Relaxed crystal structures

Tl2NbOF5 (I4mm), relaxed in r2SCAN+rVV10:
{"group": "I4mm", "cell": {"a": 5.784, "c": 9.509}, "sites": [["Tl", "4b", 0, 0.5, 0], ["Nb", "2a", 0, 0, 0.2509], ["O", "2a", 0, 0, 0.4369], ["F", "2a", 0, 0, 0.0288], ["F", "8c", 0.2356, 0.2356, 0.2247]]}

LuNbO4 (C2/c), relaxed in r2SCAN+rVV10:
{"group": "I2/a", "cell": {"a": 5.194, "b": 10.781, "c": 5.04, "beta": 93.86}, "sites": [["Lu", "4e", 0.25, 0.1217, 0], ["Nb", "4e", 0.25, 0.6403, 0], ["O", "8f", 0.0003, 0.718, 0.2087], ["O", "8f", 0.9162, 0.4627, 0.2518]]}

Lu4TaNb3O16 (P2), relaxed in r2SCAN+rVV10:
{"group": "P2", "cell": {"a": 5.203, "b": 10.78, "c": 5.031, "beta": 94.32}, "sites": [["Lu", "1a", 0, 0.1217, 0], ["Lu", "1c", 0.5, 0.8788, 0], ["Lu", "1d", 0.5, 0.6201, 0.5], ["Lu", "1b", 0, 0.3793, 0.5], ["Ta", "1a", 0, 0.6443, 0], ["Nb", "1c", 0.5, 0.3583, 0], ["Nb", "1d", 0.5, 0.1415, 0.5], ["Nb", "1b", 0, 0.8587, 0.5], ["O", "2e", 0.7483, 0.7183, 0.2135], ["O", "2e", 0.7493, 0.2815, 0.7894], ["O", "2e", 0.2506, 0.2178, 0.7106], ["O", "2e", 0.2446, 0.7814, 0.2837], ["O", "2e", 0.6639, 0.462, 0.253], ["O", "2e", 0.8359, 0.5376, 0.7503], ["O", "2e", 0.1652, 0.9627, 0.7512], ["O", "2e", 0.335, 0.0368, 0.2486]]}

Hf2Nb2O9 (Ima2), relaxed in r2SCAN+rVV10:
{"group": "Ima2", "cell": {"a": 20.818, "b": 4.812, "c": 5.339}, "sites": [["Nb", "4a", 0, 0, -0.0054], ["Hf", "8c", 0.1314, 0.9835, 0.6031], ["Nb", "4b", 0.25, 0.9937, 0.01], ["O", "8c", 0.0452, 0.2792, 0.1734], ["O", "8c", 0.0685, 0.7447, 0.3738], ["O", "8c", 0.1564, 0.3521, 0.4498], ["O", "8c", 0.1921, 0.6881, 0.7991], ["O", "4b", 0.25, 0.3572, 0.1611]]}

LuHfNbO6 (P-1), relaxed in r2SCAN+rVV10:
{"group": "P-1", "cell": {"a": 5.166, "b": 5.398, "c": 8.272, "alpha": 86.84, "beta": 108.92, "gamma": 100.41}, "sites": [["Lu", "2i", 0.0741, 0.7502, 0.1404], ["Hf", "2i", 0.2969, 0.2178, 0.5235], ["Nb", "2i", 0.5941, 0.2877, 0.2127], ["O", "2i", 0.7609, 0.3883, 0.0407], ["O", "2i", 0.2733, 0.1193, 0.0431], ["O", "2i", 0.3786, 0.4665, 0.3327], ["O", "2i", 0.8857, 0.1116, 0.355], ["O", "2i", 0.8495, 0.6114, 0.3213], ["O", "2i", 0.393, 0.9788, 0.3453]]}

Lu3TaNb2O12 (P1), no spin, relaxed in r2SCAN+rVV10:
{"group": "P1", "cell": {"a": 5.06, "b": 5.282, "c": 8.337, "alpha": 87.08, "beta": 109.25, "gamma": 94.65}, "sites": [["Lu", "1a", 0.083, 0.76, 0.167], ["Lu", "1a", 0.9415, 0.2607, 0.8523], ["Lu", "1a", 0.3094, 0.2279, 0.51], ["Ta", "1a", 0.7689, 0.7711, 0.4899], ["Nb", "1a", 0.6203, 0.2638, 0.2112], ["Nb", "1a", 0.4376, 0.6814, 0.8234], ["O", "1a", 0.7519, 0.4329, 0.0408], ["O", "1a", 0.2134, 0.6404, 0.9587], ["O", "1a", 0.2847, 0.1303, 0.063], ["O", "1a", 0.7359, 0.9139, 0.9457], ["O", "1a", 0.4473, 0.4821, 0.3231], ["O", "1a", 0.6894, 0.5669, 0.6651], ["O", "1a", 0.9188, 0.0343, 0.3138], ["O", "1a", 0.1954, 0.848, 0.6296], ["O", "1a", 0.9576, 0.5318, 0.3812], ["O", "1a", 0.299, 0.3374, 0.7513], ["O", "1a", 0.4483, 0.951, 0.3497], ["O", "1a", 0.757, 0.0732, 0.6183]]}

Hf4TaNb3O18 (P1), relaxed in r2SCAN+rVV10:
{"group": "P1", "cell": {"a": 10.863, "b": 4.827, "c": 5.302, "alpha": 89.83, "beta": 76.08, "gamma": 80.78}, "sites": [["Nb", "1a", 0, 0, 0.995], ["Hf", "1a", 0.0011, 0.4993, 0.5442], ["Nb", "1a", 0.2708, 0.8529, 0.492], ["Hf", "1a", 0.25, 0.3869, 0.988], ["Hf", "1a", 0.7509, 0.6105, 0.2392], ["Nb", "1a", 0.7315, 0.1472, 0.76], ["Ta", "1a", 0.5015, 0.7378, 0.7734], ["Hf", "1a", 0.5007, 0.2633, 0.2784], ["O", "1a", 0.0788, 0.2359, 0.1708], ["O", "1a", 0.1089, 0.1439, 0.6532], ["O", "1a", 0.8967, 0.8599, 0.7514], ["O", "1a", 0.9233, 0.7585, 0.247], ["O", "1a", 0.1585, 0.6681, 0.3302], ["O", "1a", 0.1235, 0.6644, 0.8204], ["O", "1a", 0.8781, 0.3399, 0.9383], ["O", "1a", 0.8459, 0.326, 0.482], ["O", "1a", 0.3106, 0.1589, 0.2866], ["O", "1a", 0.3091, 0.9811, 0.8204], ["O", "1a", 0.6986, 0.0167, 0.125], ["O", "1a", 0.6912, 0.8349, 0.5967], ["O", "1a", 0.3701, 0.4932, 0.6262], ["O", "1a", 0.3911, 0.5969, 0.1038], ["O", "1a", 0.613, 0.4002, 0.5197], ["O", "1a", 0.6304, 0.5072, 0.9896], ["O", "1a", 0.5187, 0.0904, 0.91], ["O", "1a", 0.485, 0.8753, 0.4309]]}

Hf4TaNb3O18 (P1), no spin, relaxed in r2SCAN+rVV10:
{"group": "P1", "cell": {"a": 11.028, "b": 4.842, "c": 5.268, "alpha": 90.06, "beta": 74.84, "gamma": 77.4}, "sites": [["Nb", "1a", 0, 0, 0.995], ["Nb", "1a", 0.0004, 0.4662, 0.4952], ["Hf", "1a", 0.2712, 0.8302, 0.4786], ["Hf", "1a", 0.2709, 0.3667, 0.9783], ["Hf", "1a", 0.7504, 0.5986, 0.2133], ["Hf", "1a", 0.7501, 0.1177, 0.7136], ["Ta", "1a", 0.5154, 0.7147, 0.7536], ["Nb", "1a", 0.5157, 0.233, 0.2527], ["O", "1a", 0.106, 0.2026, 0.1249], ["O", "1a", 0.1064, 0.1585, 0.6247], ["O", "1a", 0.9311, 0.8203, 0.7058], ["O", "1a", 0.9312, 0.7156, 0.2065], ["O", "1a", 0.1527, 0.6166, 0.3428], ["O", "1a", 0.1524, 0.6983, 0.8426], ["O", "1a", 0.8802, 0.3332, 0.8734], ["O", "1a", 0.8797, 0.2546, 0.3739], ["O", "1a", 0.338, 0.1522, 0.2802], ["O", "1a", 0.3386, 0.9787, 0.78], ["O", "1a", 0.7194, -0.0003, 0.0962], ["O", "1a", 0.7176, 0.7494, 0.5965], ["O", "1a", 0.3964, 0.4802, 0.6017], ["O", "1a", 0.3962, 0.5944, 0.0994], ["O", "1a", 0.627, 0.3604, 0.4863], ["O", "1a", 0.6273, 0.4813, 0.9848], ["O", "1a", 0.5351, 0.0696, 0.8948], ["O", "1a", 0.5347, 0.8637, 0.3946]]}

HfTaNbO7 (P1), relaxed in r2SCAN+rVV10:
{"group": "P1", "cell": {"a": 8.418, "b": 4.793, "c": 5.263, "alpha": 89.93, "beta": 96.98, "gamma": 72.74}, "sites": [["Ta", "1a", 0, 0.994, 0.01], ["Ta", "1a", 0.005, 0.5084, 0.5111], ["Nb", "1a", 0.6813, 0.1448, 0.5431], ["Hf", "1a", 0.6898, 0.6724, 0.045], ["Hf", "1a", 0.3226, 0.8288, 0.6708], ["Nb", "1a", 0.3284, 0.3613, 0.1674], ["O", "1a", 0.5378, 1.0302, 0.2522], ["O", "1a", 0.5409, 0.9352, 0.7444], ["O", "1a", 0.4638, 0.4653, 0.5053], ["O", "1a", 0.4609, 0.5597, 1.0129], ["O", "1a", 0.7464, 0.4692, 0.4176], ["O", "1a", 0.7447, 0.2604, 0.8944], ["O", "1a", 0.2356, 0.2259, 0.4755], ["O", "1a", 0.2419, 0.0691, 0.9999], ["O", "1a", 0.857, 0.7657, 0.7724], ["O", "1a", 0.8521, 0.8894, 0.2879], ["O", "1a", 0.1583, 0.619, 0.8322], ["O", "1a", 0.1567, 0.7291, 0.3164], ["O", "1a", -0.0277, 0.3699, 0.1586], ["O", "1a", 0.0035, 0.149, 0.6687]]}

HfTaNbO7 (P1), no spin, relaxed in r2SCAN+rVV10:
{"group": "P1", "cell": {"a": 8.403, "b": 4.802, "c": 5.259, "alpha": 89.79, "beta": 97.03, "gamma": 73.21}, "sites": [["Ta", "1a", 0, 0.994, 0.01], ["Hf", "1a", 0.0057, 0.509, 0.5181], ["Nb", "1a", 0.6966, 0.142, 0.5462], ["Hf", "1a", 0.6895, 0.6762, 0.0462], ["Nb", "1a", 0.3299, 0.8206, 0.668], ["Ta", "1a", 0.3279, 0.3626, 0.1667], ["O", "1a", 0.5411, 1.0499, 0.2478], ["O", "1a", 0.5347, 0.9264, 0.7352], ["O", "1a", 0.4547, 0.4724, 0.5165], ["O", "1a", 0.4568, 0.5766, 1.0169], ["O", "1a", 0.7347, 0.4741, 0.4082], ["O", "1a", 0.7327, 0.2662, 0.8928], ["O", "1a", 0.244, 0.1846, 0.471], ["O", "1a", 0.2395, 0.0773, 0.9761], ["O", "1a", 0.8511, 0.7626, 0.7819], ["O", "1a", 0.8521, 0.8875, 0.2796], ["O", "1a", 0.1695, 0.6207, 0.8318], ["O", "1a", 0.1643, 0.7157, 0.3117], ["O", "1a", -0.0268, 0.3606, 0.1508], ["O", "1a", -0.0193, 0.1298, 0.6569]]}

Hf4Nb2O13 (P1), relaxed in r2SCAN+rVV10:
{"group": "P1", "cell": {"a": 8.333, "b": 4.894, "c": 5.317, "alpha": 90.64, "beta": 97.63, "gamma": 73.21}, "sites": [["Hf", "1a", 0, 0.985, 0.01], ["Hf", "1a", 0.0003, 0.5284, 0.533], ["Nb", "1a", 0.7033, 0.1755, 0.5534], ["Hf", "1a", 0.6653, 0.7288, 0.0378], ["Nb", "1a", 0.3197, 0.8426, 0.6667], ["Hf", "1a", 0.3289, 0.3782, 0.1734], ["O", "1a", 0.5485, 0.0622, 0.275], ["O", "1a", 0.5095, 0.9994, 0.7505], ["O", "1a", 0.4679, 0.5146, 0.5253], ["O", "1a", 0.4444, 0.6264, 0.0061], ["O", "1a", 0.7543, 0.4613, 0.3652], ["O", "1a", 0.7481, 0.3082, 0.905], ["O", "1a", 0.2171, 0.2034, 0.4591], ["O", "1a", 0.2075, 0.1196, 0.9723], ["O", "1a", 0.8347, 0.78, 0.7763], ["O", "1a", 0.8546, 0.866, 0.2722], ["O", "1a", 0.1571, 0.6437, 0.8281], ["O", "1a", 0.1622, 0.7183, 0.3315], ["O", "1a", 0.9637, 0.1426, 0.637]]}

Hf4TaNb3O18 (P1), relaxed in r2SCAN+rVV10:
{"group": "P1", "cell": {"a": 11.041, "b": 4.84, "c": 5.261, "alpha": 89.48, "beta": 74.7, "gamma": 77.58}, "sites": [["Hf", "1a", 0, 0, 0.997], ["Nb", "1a", -0.0014, 0.4623, 0.497], ["Nb", "1a", 0.2693, 0.8294, 0.4839], ["Hf", "1a", 0.2689, 0.3669, 0.983], ["Hf", "1a", 0.7542, 0.591, 0.2155], ["Nb", "1a", 0.7511, 0.1127, 0.7224], ["Ta", "1a", 0.5168, 0.7177, 0.7552], ["Hf", "1a", 0.5161, 0.2388, 0.2646], ["O", "1a", 0.1077, 0.2145, 0.1459], ["O", "1a", 0.113, 0.1554, 0.63], ["O", "1a", 0.9335, 0.8251, 0.6944], ["O", "1a", 0.9342, 0.6837, 0.2119], ["O", "1a", 0.1591, 0.6307, 0.3533], ["O", "1a", 0.1608, 0.6924, 0.8381], ["O", "1a", 0.8777, 0.3441, 0.859], ["O", "1a", 0.8739, 0.243, 0.3882], ["O", "1a", 0.3343, 0.1248, 0.2869], ["O", "1a", 0.3416, 0.9854, 0.767], ["O", "1a", 0.7332, 0.9951, 0.0825], ["O", "1a", 0.7255, 0.7723, 0.5947], ["O", "1a", 0.3926, 0.4949, 0.6031], ["O", "1a", 0.3948, 0.5905, 0.1025], ["O", "1a", 0.6342, 0.3541, 0.5052], ["O", "1a", 0.634, 0.4751, 0.9755], ["O", "1a", 0.5379, 0.0618, 0.8945], ["O", "1a", 0.5479, 0.8358, 0.3898]]}
